Relaxed surfaces of TaAg3Te4 (P-43m)

Miller indices refer to the conventional cell with roughly a = 6.3 Å. A slab's termination, or an adsorbate's site, needn't be the most stable one. Unless it was free, the lattice is the bulk crystal's, which may come from another functional.

A (111) slab (9 Ag, 3 Ta and 12 Te atoms), relaxed in r2SCAN+rVV10 with the first 8 atoms held:
24
Lattice="8.9842 0 0 4.4921 7.7806 0 0 0 24.0695" pbc="T T F"
Ag 4.492 0 11.118
Ag 2.246 3.89 11.118
Ag 6.738 3.89 11.118
Te 8.984 5.187 11.981
Te 2.29 1.322 12.053
Te 6.695 1.322 12.053
Te 4.492 5.137 12.053
Ta 4.492 2.594 12.952
Te 0 0 6.759
Ag 8.984 2.359 7.96
Ag 6.535 6.601 7.96
Ag 11.433 6.601 7.96
Te 6.791 3.921 8.372
Te 11.177 3.921 8.372
Te 8.984 7.719 8.372
Ta 8.984 5.187 9.282
Ag 2.223 1.283 14.79
Ag 6.761 1.283 14.79
Ag 4.492 5.214 14.79
Te 4.492 2.594 15.629
Te 8.984 2.553 15.947
Te 6.703 6.504 15.947
Te 11.266 6.504 15.947
Ta 0 0 16.39
